Relaxed structures: Pm-3n Nb3Au(100) on Im-3m Nb(100)

2 cells of Nb3Au(100) on 5 of Nb(100), with [01-1] along [02-1]; the film is strained by +0.1% and +0.1% in the plane and +0.2% along its normal. The learned potential PET-MAD placed the film on the substrate, for up to three pairs of terminations. DFT then relaxed up to 6 Å on each side of the interface, with the rest of the substrate held and the rest of the film rigid, and the same atoms of each slab alone.

The interface (10 Au and 65 Nb atoms), relaxed in r2SCAN+rVV10:
75
Lattice="3.2942 6.5885 0 -6.5885 3.2942 0 0 0 35.84" pbc="T T F"
Nb -3.298 3.288 6.585
Nb -0.003 3.288 6.585
Nb -3.298 6.582 6.585
Nb -0.003 6.582 6.585
Nb 3.291 6.583 6.585
Nb -1.649 1.645 8.051
Nb -4.943 4.939 8.051
Nb -1.649 4.939 8.051
Nb 1.646 4.939 8.051
Nb -1.649 8.233 8.051
Nb 0 0.001 9.711
Nb -3.294 3.295 9.711
Nb 0.001 3.295 9.711
Nb -3.294 6.589 9.711
Nb 0.001 6.589 9.711
Nb -1.647 1.647 11.375
Nb -4.941 4.941 11.375
Nb -1.647 4.941 11.375
Nb 1.647 4.941 11.375
Nb -1.647 8.236 11.375
Nb -0.045 0.034 13.014
Nb -3.301 3.232 12.979
Nb -0.022 3.348 12.957
Nb -3.295 6.562 12.991
Nb -0.016 6.578 13.009
Nb -4.967 4.944 14.382
Nb -1.736 1.726 14.684
Nb -1.633 4.785 14.667
Nb 1.776 5.18 14.743
Nb -1.869 8.039 14.694
Nb -3.795 2.961 16.233
Nb 0.541 3.575 16.25
Nb 0.206 0.829 16.518
Nb -3.428 5.752 16.462
Nb -0.334 6.52 16.488
Nb -3.124 8.236 17.451
Nb -1.557 3.36 17.6
Nb 1.408 2.941 18.935
Nb -4.332 3.791 18.937
Nb 0.641 5.376 18.945
Au -2.174 5.876 18.918
Nb -0.203 7.956 18.98
Au -0.703 0.851 19.079
Nb -3.043 8.287 20.233
Nb -1.419 3.407 20.28
Nb -3.482 5.457 21.477
Nb 0.625 1.324 21.567
Au -3.902 2.572 21.567
Au 1.059 4.216 21.56
Nb -1.021 6.265 21.55
Nb 1.438 7.094 21.638
Nb -1.427 3.397 22.874
Nb -3.07 8.334 22.874
Au -0.597 0.924 24.145
Nb 1.455 2.982 24.144
Nb -4.302 3.806 24.142
Nb 0.639 5.454 24.142
Au -2.245 5.866 24.145
Nb -0.192 7.923 24.144
Nb -1.423 3.395 25.489
Nb -3.07 8.337 25.489
Nb 0.642 1.335 26.748
Au -3.891 2.567 26.674
Au 1.05 4.215 26.674
Nb -3.483 5.451 26.74
Nb -1.005 6.276 26.748
Nb 1.459 7.098 26.74
Nb -1.421 3.397 28.152
Nb -3.068 8.338 28.152
Nb 1.432 3.037 29.173
Nb -4.301 3.749 29.173
Nb 0.64 5.396 29.173
Nb -0.215 7.979 29.173
Au -0.608 0.918 29.29
Au -2.255 5.86 29.29

The strained slab of Pm-3n Nb3Au(100) alone (10 Au and 30 Nb atoms), relaxed in r2SCAN+rVV10:
40
Lattice="3.2942 6.5885 0 -6.5885 3.2942 0 0 0 25.6" pbc="T T F"
Nb -1.431 3.377 7.039
Nb -3.078 8.319 7.039
Au -0.61 0.905 7.975
Au -2.257 5.846 7.975
Nb 1.433 3.018 8.284
Nb -4.295 3.735 8.284
Nb 0.646 5.382 8.284
Nb -0.214 7.959 8.284
Nb -1.433 3.375 9.475
Nb -3.08 8.316 9.475
Nb 0.63 1.318 10.713
Nb -3.488 5.436 10.733
Nb -1.018 6.259 10.713
Nb 1.453 7.083 10.733
Au -3.902 2.552 10.853
Au 1.039 4.199 10.853
Nb -1.429 3.379 12.147
Nb -3.076 8.321 12.147
Au -0.6 0.909 13.376
Nb 1.453 2.967 13.375
Nb -4.305 3.791 13.373
Nb 0.637 5.439 13.373
Au -2.247 5.851 13.376
Nb -0.194 7.908 13.375
Nb -1.425 3.38 14.72
Nb -3.073 8.322 14.72
Au -3.894 2.553 15.905
Au 1.048 4.2 15.905
Nb 0.64 1.32 15.979
Nb -3.485 5.436 15.971
Nb -1.007 6.261 15.979
Nb 1.456 7.083 15.971
Nb -1.424 3.381 17.383
Nb -3.071 8.323 17.383
Nb 1.43 3.022 18.404
Nb -4.304 3.734 18.405
Nb 0.637 5.381 18.405
Nb -0.217 7.964 18.404
Au -0.61 0.903 18.521
Au -2.257 5.845 18.521

The interface (10 Au and 65 Nb atoms), relaxed in r2SCAN+rVV10:
75
Lattice="3.2942 6.5885 0 -6.5885 3.2942 0 0 0 38.4" pbc="T T F"
Nb -3.298 3.288 7.599
Nb -0.003 3.288 7.599
Nb -3.298 6.582 7.599
Nb -0.003 6.582 7.599
Nb 3.291 6.583 7.599
Nb -1.649 1.645 9.065
Nb -4.943 4.939 9.065
Nb -1.649 4.939 9.065
Nb 1.646 4.939 9.065
Nb -1.649 8.233 9.065
Nb 0 0.001 10.725
Nb -3.294 3.295 10.725
Nb 0.001 3.295 10.725
Nb -3.294 6.589 10.725
Nb 0.001 6.589 10.725
Nb -1.647 1.647 12.389
Nb -4.941 4.941 12.389
Nb -1.647 4.941 12.389
Nb 1.647 4.941 12.389
Nb -1.647 8.236 12.389
Nb -3.324 3.287 13.956
Nb 0.024 6.601 13.956
Nb -0.004 0.002 14.108
Nb 0.038 3.266 14.055
Nb -3.34 6.623 14.053
Nb -1.654 4.95 15.505
Nb -1.582 1.636 15.628
Nb -1.723 8.262 15.623
Nb 1.674 4.939 15.781
Nb -4.98 4.957 15.783
Nb -3.289 3.206 17.074
Nb -0.023 6.702 17.073
Nb -0.258 3.668 17.343
Nb -3.052 6.243 17.344
Nb -0.01 0.009 17.538
Nb -1.955 1.945 19.177
Nb -1.367 7.967 19.177
Au -4.087 4.195 19.385
Au 0.764 5.718 19.389
Nb 0.491 2.676 19.514
Nb -3.813 7.237 19.509
Nb -1.662 4.957 20.439
Nb -0.014 0.016 20.604
Au -0.902 2.508 21.909
Nb -3.733 2.905 21.884
Nb 0.408 7.01 21.884
Au -2.424 7.406 21.907
Nb 1.225 4.545 21.99
Nb -4.55 5.37 21.988
Nb -1.664 4.957 23.145
Nb -0.017 0.014 23.194
Nb -2.074 2.076 24.495
Nb 0.398 2.899 24.493
Au -4.136 4.135 24.492
Au 0.805 5.782 24.492
Nb -3.721 7.018 24.495
Nb -1.249 7.841 24.493
Nb -0.02 0.018 25.797
Nb -1.667 4.96 25.797
Au -0.841 2.488 27.065
Nb -3.727 2.9 27.126
Nb 1.215 4.548 27.126
Nb -4.548 5.371 27.127
Nb 0.393 7.019 27.127
Au -2.488 7.429 27.065
Nb -0.019 0.015 28.408
Nb -1.666 4.956 28.408
Nb -2.042 2.086 29.615
Nb 0.362 2.886 29.614
Nb -3.69 7.027 29.615
Nb -1.285 7.828 29.614
Au -4.14 4.13 29.795
Au 0.801 5.778 29.795
Nb -1.673 4.948 30.832
Nb 3.268 6.595 30.832

The strained slab of Pm-3n Nb3Au(100) alone (10 Au and 30 Nb atoms), relaxed in r2SCAN+rVV10:
40
Lattice="3.2942 6.5885 0 -6.5885 3.2942 0 0 0 25.6" pbc="T T F"
Au -4.135 4.146 7.046
Au 0.806 5.794 7.046
Nb -2.069 2.094 7.193
Nb 0.385 2.904 7.194
Nb -3.717 7.036 7.193
Nb -1.263 7.845 7.195
Nb -0.018 0.029 8.281
Nb -1.664 4.969 8.28
Nb -3.721 2.894 9.61
Nb 1.221 4.542 9.609
Nb -4.555 5.397 9.609
Nb 0.388 7.044 9.609
Au -0.844 2.499 9.681
Au -2.491 7.439 9.681
Nb -0.022 0.028 10.924
Nb -1.669 4.969 10.925
Nb -2.079 2.089 12.203
Nb 0.393 2.912 12.202
Au -4.141 4.148 12.2
Au 0.8 5.795 12.2
Nb -3.726 7.03 12.203
Nb -1.254 7.853 12.202
Nb -0.025 0.031 13.506
Nb -1.672 4.972 13.506
Au -0.846 2.5 14.774
Nb -3.732 2.913 14.834
Nb 1.21 4.56 14.834
Nb -4.553 5.384 14.836
Nb 0.388 7.031 14.836
Au -2.493 7.441 14.774
Nb -0.024 0.028 16.117
Nb -1.671 4.969 16.117
Nb -2.047 2.099 17.323
Nb 0.357 2.899 17.322
Nb -3.695 7.04 17.323
Nb -1.29 7.841 17.322
Au -4.145 4.143 17.503
Au 0.796 5.79 17.503
Nb -0.031 0.019 18.54
Nb -1.678 4.961 18.54
